Relaxed crystal structures

Mg2Ti3N2 (P-3m1), relaxed in r2SCAN:
{"group": "P-3m1", "cell": {"a": 3.065, "c": 12.163}, "sites": [["Ti", "1a", 0, 0, 0], ["N", "2d", "1/3", "2/3", 0.1023], ["Ti", "2d", "2/3", "1/3", 0.185], ["Mg", "2d", "1/3", "2/3", 0.3911]]}

MgTi2N (P-3m1), relaxed in r2SCAN:
{"group": "P-3m1", "cell": {"a": 3.028, "c": 14.711}, "sites": [["Ti", "2d", "1/3", "2/3", 0.0838], ["N", "2d", "2/3", "1/3", 0.1628], ["Ti", "2c", 0, 0, 0.2367], ["Mg", "2d", "2/3", "1/3", 0.4075]]}

Mg2Ti3N2 (R-3m), relaxed in r2SCAN:
{"group": "R-3m", "cell": {"a": 3.067, "c": 36.324}, "sites": [["Ti", "3a", 0, 0, 0], ["N", "6c", 0, 0, 0.3675], ["Ti", "6c", 0, 0, 0.7287], ["Mg", "6c", 0, 0, 0.1303]]}

Mg3Ti4N4 (P-3m1), relaxed in r2SCAN:
{"group": "P-3m1", "cell": {"a": 3.011, "c": 17.329}, "sites": [["Mg", "1a", 0, 0, 0], ["N", "2d", "1/3", "2/3", 0.0776], ["Ti", "2d", "2/3", "1/3", 0.1433], ["N", "2c", 0, 0, 0.2158], ["Ti", "2d", "1/3", "2/3", 0.2803], ["Mg", "2d", "2/3", "1/3", 0.4238]]}

Mg3Ti4N2 (P63/mmc), relaxed in r2SCAN:
{"group": "P6_3/mmc", "cell": {"a": 3.065, "c": 33.987}, "sites": [["Mg", "2c", "1/3", "2/3", 0.25], ["Ti", "4f", "2/3", "1/3", 0.1758], ["N", "4e", 0, 0, 0.1437], ["Ti", "4f", "1/3", "2/3", 0.1116], ["Mg", "4f", "2/3", "1/3", 0.0387]]}

MgTi2N2 (P4/nmm), relaxed in r2SCAN:
{"group": "P4/nmm", "origin": 2, "cell": {"a": 2.992, "c": 13.081}, "sites": [["Ti", "2c", 0.25, 0.25, 0.7634], ["N", "2c", 0.25, 0.25, 0.9188], ["Ti", "2c", 0.25, 0.25, 0.0813], ["N", "2c", 0.25, 0.25, 0.2455], ["Mg", "2c", 0.25, 0.25, 0.4113]]}

Mg2Ti3N2 (P63/mmc), relaxed in r2SCAN:
{"group": "P6_3/mmc", "cell": {"a": 3.03, "c": 24.705}, "sites": [["Ti", "2c", "1/3", "2/3", 0.25], ["N", "4e", 0, 0, 0.1963], ["Ti", "4f", "2/3", "1/3", 0.1548], ["Mg", "4f", "1/3", "2/3", 0.0541]]}
